Relaxed structures from a DFT study of atomic O adsorbed on Ru(0001) precovered with 9.8 CO per nm²

They can include metastable forms and reference structures, such as a clean host or a free molecule. Learned potentials proposed many of the starting structures, and made any amorphous part.

A slab (C10O11Ru64), relaxed in rev-vdW-DF2 with the first 32 atoms held:
85
Lattice="10.8425 0 0 -5.4212 9.3898 0 0 0 22.5" pbc="T T F"
Ru 0 1.565 6
Ru 2.711 1.565 6
Ru 5.421 1.565 6
Ru 8.132 1.565 6
Ru -1.355 3.912 6
Ru 1.355 3.912 6
Ru 4.066 3.912 6
Ru 6.777 3.912 6
Ru -2.711 6.26 6
Ru 0 6.26 6
Ru 2.711 6.26 6
Ru 5.421 6.26 6
Ru -4.066 8.607 6
Ru -1.355 8.607 6
Ru 1.355 8.607 6
Ru 4.066 8.607 6
Ru 1.355 0.783 8.138
Ru 4.066 0.783 8.138
Ru 6.777 0.783 8.138
Ru 9.487 0.783 8.138
Ru 0 3.13 8.138
Ru 2.711 3.13 8.138
Ru 5.421 3.13 8.138
Ru 8.132 3.13 8.138
Ru -1.355 5.477 8.138
Ru 1.355 5.477 8.138
Ru 4.066 5.477 8.138
Ru 6.777 5.477 8.138
Ru -2.711 7.825 8.138
Ru 0 7.825 8.138
Ru 2.711 7.825 8.138
Ru 5.421 7.825 8.138
Ru 2.727 1.572 10.244
Ru 5.415 1.568 10.235
Ru 1.365 3.906 10.239
Ru 4.068 3.895 10.244
Ru 6.784 3.913 10.242
Ru -1.352 8.6 10.242
Ru 4.07 8.605 10.224
Ru -0.009 1.57 10.267
Ru 8.158 1.57 10.263
Ru -1.344 3.902 10.251
Ru -2.717 6.263 10.263
Ru 0.015 6.256 10.251
Ru 2.702 6.265 10.267
Ru 5.449 6.258 10.274
Ru -4.05 8.584 10.274
Ru 1.364 8.582 10.263
Ru 6.781 0.78 12.345
Ru 1.375 0.767 12.365
Ru 4.074 0.803 12.42
Ru 9.498 0.82 12.397
Ru -0.014 3.111 12.423
Ru 2.739 3.113 12.406
Ru 5.408 3.112 12.42
Ru 8.165 3.111 12.434
Ru -1.377 5.489 12.375
Ru 1.365 5.499 12.423
Ru 4.089 5.468 12.365
Ru 6.782 5.523 12.362
Ru -2.748 7.797 12.362
Ru 0.033 7.805 12.434
Ru 2.683 7.796 12.397
Ru 5.479 7.791 12.374
O 4.124 8.574 13.581
C 4.084 2.337 13.949
C 6.779 3.768 13.859
C 1.365 3.907 13.873
C -1.23 8.677 13.859
C -1.34 2.466 13.956
C 1.259 6.968 13.956
C 1.312 0.662 14.282
C 6.868 0.729 14.267
C -1.45 5.531 14.293
C 4.147 5.572 14.282
O 6.764 3.998 15.021
O -1.437 8.575 15.02
O 4.076 2.34 15.126
O -1.331 2.365 15.129
O 1.381 3.896 15.056
O 1.351 7.011 15.13
O 1.256 0.605 15.427
O 6.918 0.699 15.413
O -1.473 5.544 15.44
O 4.17 5.648 15.427

A slab (C10O11Ru64), relaxed in rev-vdW-DF2 with the first 32 atoms held:
85
Lattice="10.8425 0 0 -5.4212 9.3898 0 0 0 22.5" pbc="T T F"
Ru 0 1.565 6
Ru 2.711 1.565 6
Ru 5.421 1.565 6
Ru 8.132 1.565 6
Ru -1.355 3.912 6
Ru 1.355 3.912 6
Ru 4.066 3.912 6
Ru 6.777 3.912 6
Ru -2.711 6.26 6
Ru 0 6.26 6
Ru 2.711 6.26 6
Ru 5.421 6.26 6
Ru -4.066 8.607 6
Ru -1.355 8.607 6
Ru 1.355 8.607 6
Ru 4.066 8.607 6
Ru 1.355 0.783 8.138
Ru 4.066 0.783 8.138
Ru 6.777 0.783 8.138
Ru 9.487 0.783 8.138
Ru 0 3.13 8.138
Ru 2.711 3.13 8.138
Ru 5.421 3.13 8.138
Ru 8.132 3.13 8.138
Ru -1.355 5.477 8.138
Ru 1.355 5.477 8.138
Ru 4.066 5.477 8.138
Ru 6.777 5.477 8.138
Ru -2.711 7.825 8.138
Ru 0 7.825 8.138
Ru 2.711 7.825 8.138
Ru 5.421 7.825 8.138
Ru 8.158 1.555 10.238
Ru -1.336 3.901 10.239
Ru 1.348 3.903 10.242
Ru 6.771 3.909 10.246
Ru 2.71 6.253 10.247
Ru 5.437 6.271 10.244
Ru -1.352 8.6 10.224
Ru -0.001 1.577 10.251
Ru 2.725 1.565 10.275
Ru 5.415 1.583 10.271
Ru 4.083 3.894 10.255
Ru -2.714 6.261 10.258
Ru 0.017 6.26 10.276
Ru -4.06 8.589 10.266
Ru 1.354 8.594 10.266
Ru 4.085 8.613 10.267
Ru 1.32 0.772 12.391
Ru 4.078 0.831 12.406
Ru 6.795 0.8 12.377
Ru 9.495 0.803 12.357
Ru -0.016 3.114 12.351
Ru 2.742 3.114 12.435
Ru 5.419 3.123 12.357
Ru 8.151 3.114 12.398
Ru -1.34 5.462 12.381
Ru 1.36 5.505 12.435
Ru 4.098 5.467 12.369
Ru 6.78 5.525 12.412
Ru -2.733 7.827 12.364
Ru 0.032 7.807 12.395
Ru 2.689 7.811 12.429
Ru 5.438 7.828 12.371
O -1.376 8.582 13.594
C 1.425 3.907 13.84
C 4.016 8.539 13.823
C 3.911 2.298 13.934
C 1.548 6.95 13.966
C 6.801 6.058 14.245
C 1.35 0.651 14.304
C 6.631 0.654 14.279
C 8.288 3.043 14.295
C 4.053 5.363 14.284
C -1.178 5.632 14.28
O 1.196 3.786 14.999
O 4.124 8.69 14.996
O 4.092 2.319 15.1
O 1.473 7.001 15.141
O 6.516 0.548 15.417
O 1.405 0.575 15.449
O 8.367 3.008 15.445
O 3.998 5.308 15.43
O -1.091 5.758 15.419
O 6.817 6.346 15.364

A slab (C10O11Ru64), relaxed in rev-vdW-DF2 with the first 32 atoms held:
85
Lattice="10.8425 0 0 -5.4212 9.3898 0 0 0 22.5" pbc="T T F"
Ru 0 1.565 6
Ru 2.711 1.565 6
Ru 5.421 1.565 6
Ru 8.132 1.565 6
Ru -1.355 3.912 6
Ru 1.355 3.912 6
Ru 4.066 3.912 6
Ru 6.777 3.912 6
Ru -2.711 6.26 6
Ru 0 6.26 6
Ru 2.711 6.26 6
Ru 5.421 6.26 6
Ru -4.066 8.607 6
Ru -1.355 8.607 6
Ru 1.355 8.607 6
Ru 4.066 8.607 6
Ru 1.355 0.783 8.138
Ru 4.066 0.783 8.138
Ru 6.777 0.783 8.138
Ru 9.487 0.783 8.138
Ru 0 3.13 8.138
Ru 2.711 3.13 8.138
Ru 5.421 3.13 8.138
Ru 8.132 3.13 8.138
Ru -1.355 5.477 8.138
Ru 1.355 5.477 8.138
Ru 4.066 5.477 8.138
Ru 6.777 5.477 8.138
Ru -2.711 7.825 8.138
Ru 0 7.825 8.138
Ru 2.711 7.825 8.138
Ru 5.421 7.825 8.138
Ru 2.729 1.564 10.248
Ru 1.368 3.905 10.223
Ru 4.076 3.898 10.249
Ru 6.774 3.901 10.233
Ru -1.347 8.616 10.235
Ru 4.072 8.604 10.25
Ru -0.01 1.571 10.262
Ru 5.412 1.57 10.25
Ru 8.153 1.568 10.258
Ru -1.346 3.899 10.261
Ru -2.713 6.261 10.261
Ru 0.016 6.258 10.26
Ru 2.7 6.266 10.261
Ru 5.444 6.269 10.259
Ru -4.063 8.583 10.258
Ru 1.364 8.586 10.257
Ru -1.346 5.47 12.281
Ru 1.368 0.779 12.36
Ru 4.079 0.796 12.38
Ru 6.766 0.787 12.362
Ru 9.49 0.823 12.383
Ru -0.025 3.12 12.43
Ru 2.735 3.116 12.424
Ru 5.413 3.11 12.386
Ru 8.164 3.116 12.43
Ru 1.351 5.503 12.43
Ru 4.074 5.471 12.361
Ru 6.786 5.504 12.434
Ru -2.729 7.803 12.435
Ru 0.028 7.803 12.431
Ru 2.677 7.803 12.383
Ru 5.469 7.798 12.391
O 4.074 8.604 13.574
C 3.929 2.467 13.945
C 1.365 3.909 13.891
C 6.902 3.971 13.889
C -1.344 8.456 13.888
C -1.338 2.643 13.982
C -3.804 6.892 13.985
C 1.104 6.876 13.984
C 1.298 0.727 14.277
C 6.816 0.758 14.28
C 4.085 5.579 14.278
O 4.056 2.378 15.109
O 1.362 3.909 15.072
O 6.778 3.906 15.061
O -1.348 8.614 15.058
O -1.344 2.51 15.15
O 1.214 6.946 15.152
O -3.907 6.951 15.155
O 1.245 0.694 15.423
O 6.856 0.734 15.426
O 4.087 5.654 15.422

A slab (C10O11Ru64), relaxed in rev-vdW-DF2 with the first 32 atoms held:
85
Lattice="10.8425 0 0 -5.4212 9.3898 0 0 0 22.5" pbc="T T F"
Ru 0 1.565 6
Ru 2.711 1.565 6
Ru 5.421 1.565 6
Ru 8.132 1.565 6
Ru -1.355 3.912 6
Ru 1.355 3.912 6
Ru 4.066 3.912 6
Ru 6.777 3.912 6
Ru -2.711 6.26 6
Ru 0 6.26 6
Ru 2.711 6.26 6
Ru 5.421 6.26 6
Ru -4.066 8.607 6
Ru -1.355 8.607 6
Ru 1.355 8.607 6
Ru 4.066 8.607 6
Ru 1.355 0.783 8.138
Ru 4.066 0.783 8.138
Ru 6.777 0.783 8.138
Ru 9.487 0.783 8.138
Ru 0 3.13 8.138
Ru 2.711 3.13 8.138
Ru 5.421 3.13 8.138
Ru 8.132 3.13 8.138
Ru -1.355 5.477 8.138
Ru 1.355 5.477 8.138
Ru 4.066 5.477 8.138
Ru 6.777 5.477 8.138
Ru -2.711 7.825 8.138
Ru 0 7.825 8.138
Ru 2.711 7.825 8.138
Ru 5.421 7.825 8.138
Ru 2.732 1.567 10.23
Ru 5.408 1.569 10.23
Ru 1.352 3.9 10.232
Ru 4.074 3.904 10.247
Ru 6.791 3.9 10.229
Ru -2.718 6.266 10.239
Ru 0.016 6.263 10.239
Ru 4.072 8.613 10.203
Ru -0.011 1.579 10.27
Ru 8.152 1.577 10.268
Ru -1.348 3.896 10.259
Ru 2.704 6.268 10.288
Ru 5.439 6.267 10.286
Ru -4.06 8.583 10.256
Ru -1.348 8.602 10.284
Ru 1.361 8.583 10.254
Ru 6.758 0.781 12.347
Ru 4.067 5.453 12.288
Ru 1.378 0.783 12.351
Ru 4.068 0.791 12.382
Ru 9.491 0.795 12.397
Ru -0.023 3.114 12.417
Ru 2.742 3.124 12.431
Ru 5.395 3.123 12.427
Ru 8.162 3.115 12.418
Ru -1.353 5.484 12.354
Ru 1.364 5.506 12.445
Ru 6.77 5.506 12.442
Ru -2.72 7.818 12.386
Ru 0.017 7.816 12.392
Ru 2.683 7.811 12.423
Ru 5.451 7.811 12.423
O 4.07 8.614 13.647
C -1.343 8.599 13.832
C -1.37 2.393 13.94
C 1.461 3.928 13.894
C 6.729 3.907 13.888
C 4.072 2.661 13.987
C 1.594 6.85 13.986
C 6.492 6.815 13.995
C 1.337 0.743 14.271
C 6.797 0.744 14.269
C -1.355 5.496 14.275
O -1.361 8.619 15.017
O 9.491 2.324 15.114
O 1.372 3.9 15.072
O 6.775 3.888 15.069
O 4.074 2.527 15.154
O 6.524 6.935 15.162
O 1.564 6.963 15.155
O 1.3 0.715 15.417
O 6.83 0.718 15.415
O -1.357 5.5 15.422
